Relaxed surfaces of Hf2Mo2C3 (R-3m)

Miller indices refer to the conventional cell with roughly a = 3.2 Å, c = 29.9 Å. A slab's termination, or an adsorbate's site, needn't be the most stable one. Unless it was free, the lattice is the bulk crystal's, which may come from another functional.

A (01-18) slab with C2 beyond the crystal's formula (32 C, 20 Hf and 20 Mo atoms), relaxed in r2SCAN:
72
Lattice="6.3081 0 0 0 12.4304 0 0 0 27.9803" pbc="T T F"
C 1.621 1.204 9.39
C 4.775 1.203 9.386
C 1.621 10.187 9.399
C 4.775 7.332 9.524
C 4.775 10.287 9.475
Hf 0.05 12.028 9.484
Hf 3.192 12.028 9.484
Hf 0.053 2.819 9.57
Hf 3.189 2.819 9.57
C 4.775 4.443 9.65
C 1.621 4.537 9.602
Mo 3.289 8.87 9.712
Mo 6.261 8.87 9.712
Mo 3.273 5.837 9.897
Mo 6.277 5.837 9.897
C 0.047 8.755 11.703
C 3.194 8.755 11.703
C 0.048 12.051 11.676
C 3.193 12.051 11.676
Hf 1.621 1.26 11.763
Hf 4.775 1.258 11.768
C 0.048 2.9 11.812
C 3.194 2.9 11.812
Mo 1.621 4.362 11.827
Mo 4.775 4.352 11.838
Mo 1.621 7.206 11.848
Mo 4.775 7.228 11.815
Hf 1.621 10.432 11.76
Hf 4.775 10.457 11.788
C 1.621 7.135 13.942
C 1.621 1.343 14.013
C 4.775 1.346 14.038
Mo 0.044 2.791 13.966
Mo 3.197 2.791 13.966
Mo 0.043 5.69 14.015
Mo 3.198 5.69 14.015
C 4.775 7.138 13.967
Hf 0.04 8.801 13.976
Hf 3.202 8.801 13.976
C 1.621 10.456 13.976
C 4.775 10.456 14.004
Hf 0.048 12.111 14.004
Hf 3.194 12.111 14.004
Mo 4.775 1.275 16.132
Mo 1.621 4.129 16.143
Mo 1.621 1.253 16.165
Mo 4.775 4.119 16.153
C 0.04 5.581 16.168
C 3.202 5.581 16.168
Hf 1.621 7.223 16.212
Hf 4.775 7.221 16.217
Hf 1.621 10.454 16.192
Hf 4.775 10.479 16.22
C 0.039 8.861 16.304
C 3.202 8.861 16.304
C 0.04 12.156 16.277
C 3.201 12.156 16.277
Mo 0.119 2.644 18.084
Mo 3.123 2.644 18.084
C 1.621 4.038 18.33
Mo 0.135 12.042 18.268
Mo 3.107 12.042 18.268
C 4.775 3.944 18.379
Hf 0.035 5.662 18.41
Hf 3.207 5.662 18.41
C 1.621 1.149 18.457
Hf 0.038 8.884 18.497
Hf 3.204 8.884 18.497
C 1.621 10.624 18.506
C 1.621 7.278 18.594
C 4.775 7.277 18.59
C 4.775 10.724 18.581

A (01-18) slab (15 C, 10 Hf and 10 Mo atoms), relaxed in r2SCAN:
35
Lattice="3.154 0 0 0 12.4304 0 0 0 24.1536" pbc="T T F"
C 0 5.719 7.474
Hf 1.577 7.626 7.546
C 0 9.231 7.453
Hf 1.577 10.881 7.644
C 0 0.175 7.71
Mo 1.577 4.429 7.814
Mo 1.577 1.5 8.022
C 1.577 7.622 9.733
C 1.577 4.305 9.805
Hf 0 6.006 9.85
Hf 0 9.267 9.822
C 1.577 10.922 9.879
Mo 0 12.377 9.916
Mo 0 2.787 9.976
Mo 1.577 10.8 12.022
Mo 1.577 1.256 12.131
C 0 2.705 12.072
Hf 1.577 4.381 12.083
C 0 6.028 12.077
Hf 1.577 7.676 12.071
C 0 9.352 12.082
Mo 0 9.269 14.177
Mo 0 12.11 14.238
C 1.577 1.134 14.275
Hf 0 2.79 14.332
Hf 0 6.05 14.304
C 1.577 7.752 14.349
C 1.577 4.434 14.42
Mo 1.577 10.556 16.132
Mo 1.577 7.628 16.34
C 0 11.882 16.444
Hf 1.577 1.176 16.509
Hf 1.577 4.43 16.607
C 0 2.826 16.701
C 0 6.338 16.679

A (01-18) slab with CHf2 beyond the crystal's formula (28 C, 20 Hf and 18 Mo atoms), relaxed in r2SCAN:
66
Lattice="3.154 0 0 0 24.8609 0 0 0 26.1658" pbc="T T F"
Hf 0 15.481 7.319
C 1.577 16.967 7.288
Hf 0 18.639 7.549
C 1.577 20.286 7.654
Mo 0 21.544 8.156
C 0 15.145 9.44
C 0 2.946 9.64
Hf 1.577 13.423 9.607
Hf 1.577 16.851 9.649
C 0 24.423 9.553
Hf 1.577 1.317 9.701
C 0 11.663 9.659
C 0 18.512 9.745
Mo 1.577 19.985 9.832
Hf 1.577 4.539 9.854
C 0 6.273 9.931
Mo 1.577 23.087 9.851
Mo 1.577 10.346 10.059
Mo 1.577 7.574 10.224
C 1.577 13.604 11.83
Hf 0 15.233 11.828
C 1.577 1.261 11.916
C 1.577 16.911 11.873
Mo 0 18.389 11.851
C 1.577 22.779 11.895
Hf 0 2.891 12.001
Hf 0 11.987 12.03
Mo 0 21.309 11.956
Hf 0 24.487 11.979
C 1.577 4.551 12.085
Mo 0 6.003 12.14
C 1.577 10.326 12.066
Mo 0 8.842 12.227
Mo 1.577 16.871 13.939
Mo 1.577 19.711 14.026
Hf 1.577 13.726 14.136
C 0 15.388 14.1
C 0 21.162 14.08
Hf 1.577 1.226 14.187
Mo 1.577 4.404 14.21
Hf 1.577 22.822 14.165
C 0 24.452 14.249
C 0 2.935 14.271
Mo 1.577 7.325 14.314
C 0 8.803 14.293
Hf 1.577 10.48 14.337
C 0 12.11 14.335
Mo 0 18.139 15.942
Mo 0 15.367 16.107
C 1.577 19.44 16.235
Mo 0 2.627 16.315
Mo 0 5.728 16.334
Hf 0 21.174 16.312
C 1.577 7.201 16.42
Hf 0 8.862 16.516
C 1.577 14.05 16.507
C 1.577 22.767 16.526
Hf 0 24.396 16.465
C 1.577 1.29 16.613
Hf 0 12.29 16.559
C 1.577 10.569 16.726
Mo 1.577 4.169 18.01
C 0 5.427 18.512
Hf 1.577 7.074 18.617
Hf 1.577 10.232 18.847
C 0 8.746 18.878
